Relaxed surfaces of Ho2Ni3Si5 (Ibam)

Miller indices refer to the conventional cell with roughly a = 9.6 Å, b = 11.1 Å, c = 5.6 Å. A slab's termination, or an adsorbate's site, needn't be the most stable one. Unless it was free, the lattice is the bulk crystal's, which may come from another functional.

A (101) slab (12 Ho, 18 Ni and 30 Si atoms), relaxed in r2SCAN:
60
Lattice="7.7983 0 0 0.0275 7.7982 0 0 0 28.7309" pbc="T T F"
Si 3.7 1.868 7.833
Ni 7.375 5.309 7.978
Si 7.633 3.068 8.236
Ho 6.228 0.454 8.348
Si 5.18 5.494 8.323
Si 3.365 7.392 8.356
Ni 1.543 1.449 8.509
Ho 2.466 4.438 8.459
Si 0.986 7.002 8.554
Ni 5.332 3.218 8.78
Ni 4.501 6.626 10.198
Si 1.021 2.679 10.333
Si 6.448 2.376 10.646
Ho 7.314 5.251 10.631
Ni 0.524 0.41 10.721
Si 4.451 4.38 10.659
Si 2.287 6.489 10.7
Ho 3.546 1.501 10.852
Si 6.119 7.788 11.234
Ni 2.235 4.282 11.377
Ni 5.613 3.507 12.455
Si 1.697 0.013 12.69
Si 1.38 5.449 13.15
Ho 4.27 6.29 13.089
Si 5.474 1.334 13.178
Si 3.406 3.408 13.157
Ni 7.305 7.316 13.183
Ho 0.511 2.533 13.251
Si 6.792 5.077 13.597
Ni 3.275 1.195 13.802
Ni 2.537 4.597 14.929
Si 6.819 0.714 15.134
Ho 5.301 3.259 15.48
Ni 6.333 6.274 15.548
Si 4.432 0.343 15.581
Si 2.406 2.384 15.574
Si 0.338 4.458 15.553
Ho 1.57 7.3 15.642
Si 4.115 5.779 16.041
Ni 0.199 2.285 16.276
Ni 3.577 1.509 17.354
Si 7.519 5.802 17.497
Ho 2.266 4.291 17.879
Ni 5.288 5.382 18.01
Si 3.552 7.101 18.031
Ho 6.296 0.541 18.1
Si 1.361 1.412 18.072
Si 7.162 3.415 18.085
Si 4.791 3.113 18.398
Ni 1.338 6.964 18.533
Ni 0.48 2.574 19.951
Ni 4.269 4.343 20.222
Si 4.854 6.588 20.177
Ho 3.346 1.354 20.272
Si 0.632 0.298 20.408
Ho 7.382 5.338 20.383
Si 2.474 6.198 20.375
Si 5.977 2.724 20.495
Ni 6.235 0.483 20.753
Si 2.112 3.923 20.897

A (010) slab (8 Ho, 12 Ni and 20 Si atoms), relaxed in r2SCAN:
40
Lattice="5.604 0 0 0 9.521 0 0 0 26.6793" pbc="T T F"
Si 1.401 0 7.907
Si 4.203 0 7.907
Ni 0 1.35 9.133
Ni 2.802 8.171 9.133
Ho 2.802 2.381 9.152
Ho 0 7.14 9.152
Si 0 3.546 9.455
Si 2.802 5.975 9.455
Si 1.401 0 10.434
Si 4.203 0 10.434
Ni 1.401 4.761 10.747
Ni 4.203 4.761 10.747
Si 2.802 3.289 11.812
Si 0 6.232 11.812
Ni 2.802 1.045 11.965
Ho 0 2.26 12.042
Ho 2.802 7.261 12.042
Ni 0 8.476 11.965
Si 1.401 4.761 13.226
Si 4.203 4.761 13.226
Si 1.401 0 13.454
Si 4.203 0 13.454
Ho 2.802 2.5 14.637
Ho 0 7.021 14.637
Ni 0 3.716 14.714
Ni 2.802 5.805 14.714
Si 0 1.472 14.867
Si 2.802 8.049 14.867
Ni 1.401 0 15.932
Ni 4.203 0 15.932
Si 1.401 4.761 16.245
Si 4.203 4.761 16.245
Si 2.802 1.214 17.224
Si 0 8.307 17.224
Ho 0 2.38 17.528
Ni 2.802 3.41 17.546
Ni 0 6.111 17.546
Ho 2.802 7.141 17.528
Si 1.401 4.761 18.772
Si 4.203 4.761 18.772

A (021) slab (24 Ho, 36 Ni and 60 Si atoms), relaxed in r2SCAN:
120
Lattice="9.521 0 0 0 15.7104 0 0 0 25.4312" pbc="T T F"
Si 1.449 6.926 7.575
Si 3.311 14.781 7.575
Si 9.498 0.934 7.683
Si 0.019 4.913 7.659
Si 4.784 8.79 7.683
Si 4.741 12.768 7.659
Si 3.449 2.726 7.849
Ni 1.125 2.908 7.8
Ho 7.297 2.952 7.836
Si 4.786 4.725 7.767
Si 1.312 10.581 7.849
Ni 3.635 10.764 7.8
Ho 6.984 10.807 7.836
Si 9.496 12.58 7.767
Ho 6.993 6.747 7.921
Ni 3.741 6.759 7.903
Ni 1.019 14.614 7.903
Ho 7.288 14.602 7.921
Ni 4.662 0.823 8.101
Ni 0.098 8.678 8.101
Si 6.256 1.042 9.638
Ho 2.303 4.864 9.647
Si 0.016 6.869 9.594
Si 8.026 8.898 9.638
Ho 2.457 12.719 9.647
Si 4.744 14.724 9.594
Ho 2.25 0.866 9.749
Si 0.008 2.882 9.744
Ni 8.399 4.892 9.723
Ho 2.511 8.721 9.749
Si 4.753 10.738 9.744
Ni 5.882 12.748 9.723
Ni 4.786 2.825 9.825
Ni 9.496 10.68 9.825
Ni 8.462 0.846 9.859
Si 6.153 4.687 9.894
Si 4.757 6.69 9.879
Ni 5.82 8.701 9.859
Si 8.128 12.542 9.894
Si 0.003 14.545 9.879
Si 4.777 1.027 11.621
Si 3.327 3.025 11.583
Ni 1.074 6.87 11.648
Si 9.505 8.883 11.621
Si 1.434 10.88 11.583
Ni 3.687 14.726 11.648
Si 9.52 4.845 11.723
Ho 7.26 6.86 11.687
Si 4.762 12.7 11.723
Ho 7.022 14.715 11.687
Ni 1.095 2.83 11.782
Ho 7.272 2.862 11.803
Ni 4.772 4.844 11.776
Si 3.312 6.67 11.836
Ni 3.666 10.685 11.782
Ho 7.01 10.717 11.803
Ni 9.509 12.699 11.776
Si 1.448 14.526 11.836
Si 0.008 0.817 11.861
Si 4.752 8.672 11.861
Ho 2.511 0.995 13.629
Ni 5.855 1.028 13.649
Si 4.769 3.04 13.57
Si 6.209 5.042 13.595
Ho 2.249 8.851 13.629
Ni 8.426 8.883 13.649
Si 9.513 10.896 13.57
Si 8.073 12.897 13.595
Ho 2.261 4.853 13.744
Si 0.001 6.867 13.708
Ni 4.749 6.868 13.655
Ho 2.499 12.708 13.744
Ni 0.012 14.724 13.655
Si 4.759 14.722 13.708
Si 8.087 0.832 13.849
Si 0.016 2.83 13.81
Ni 8.447 4.842 13.783
Si 6.194 8.687 13.849
Si 4.744 10.685 13.81
Ni 5.834 12.697 13.783
Si 3.368 7.026 15.537
Si 1.393 14.881 15.537
Ni 0.025 1.032 15.606
Ni 3.701 3.012 15.572
Si 4.764 5.022 15.552
Ni 4.735 8.888 15.606
Ni 1.059 10.867 15.572
Si 9.518 12.878 15.552
Si 4.768 0.975 15.688
Ho 7.01 2.991 15.682
Ni 1.122 6.82 15.708
Si 9.513 8.83 15.688
Ho 7.271 10.846 15.682
Ni 3.639 14.675 15.708
Si 1.495 2.815 15.793
Si 9.505 4.844 15.837
Ho 7.218 6.848 15.784
Si 3.265 10.67 15.793
Si 4.777 12.699 15.837
Ho 7.064 14.703 15.784
Ni 9.423 3.034 17.33
Ni 4.859 10.89 17.33
Ho 2.528 4.966 17.511
Ni 5.78 4.953 17.528
Ho 2.233 12.821 17.511
Ni 8.502 12.809 17.528
Ho 2.537 0.905 17.595
Ni 5.886 0.949 17.631
Si 8.209 1.131 17.582
Ho 2.224 8.76 17.595
Ni 8.396 8.804 17.631
Si 6.072 8.986 17.582
Si 4.737 2.923 17.748
Si 4.735 6.987 17.664
Si 0.023 10.778 17.748
Si 0.025 14.843 17.664
Si 9.502 6.799 17.772
Si 4.78 14.655 17.772
Si 8.072 4.786 17.856
Si 6.21 12.641 17.856

A (121) slab (12 Ho, 18 Ni and 30 Si atoms), relaxed in r2SCAN:
60
Lattice="7.7983 0 0 -3.7986 10.3742 0 0 0 26.2198" pbc="T T F"
Ho 2.642 1.484 7.907
Ho 3.552 9.259 7.973
Si 5.454 1.213 8.442
Si -1.317 9.015 8.409
Si 3.431 6.409 8.648
Si 0.008 1.562 8.894
Ni 0.571 3.73 8.982
Ni 0.776 9.589 8.993
Si 2.777 4.164 9.139
Ni -2.277 7.106 9.122
Si -0.697 5.552 9.551
Si 1.875 7.841 9.84
Ni 4.284 2.594 9.909
Ni -2.647 10.281 10.049
Si 6.457 3.204 10.193
Si 3.369 0.499 10.436
Ni 1.477 5.653 10.454
Si 4.233 8.219 10.572
Ho 6.272 0.238 11.19
Ho 4.554 5.248 11.281
Ho -0.581 7.991 11.27
Ho 1.517 2.641 11.384
Si -0.343 5.022 11.999
Si 4.375 2.382 12.211
Ni 2.47 7.547 12.17
Si -2.47 10.123 12.322
Ni 6.596 2.94 12.51
Si 2.049 5.3 12.649
Ni 3.513 0.301 12.707
Si 4.698 7.804 12.889
Si 1.288 9.18 13.331
Ni -1.527 6.309 13.513
Si -0.063 1.31 13.571
Ni 3.188 3.67 13.71
Si 0.658 6.861 13.898
Si 5.41 4.228 14.009
Ni 3.516 9.437 14.049
Si 2.33 1.588 14.221
Ho 0.469 3.969 14.835
Ho 5.23 1.362 14.939
Ho 3.512 6.372 15.03
Ho -1.232 8.994 14.95
Si 1.753 8.765 15.648
Ni 0.509 0.957 15.766
Si -1.383 6.111 15.784
Si 3.327 3.406 16.027
Ni 0.835 6.703 16.17
Ni 5.5 4.016 16.31
Si 4.111 9.143 16.38
Si 2.683 1.057 16.669
Si -0.791 2.446 17.081
Ni 0.464 9.878 17.098
Ni 1.415 2.88 17.238
Ni -2.588 7.395 17.227
Si 1.978 5.048 17.325
Si 6.353 0.201 17.571
Si 4.33 5.397 17.777
Si -0.496 7.969 17.811
Ho 2.433 7.725 18.247
Ho -0.656 5.126 18.312
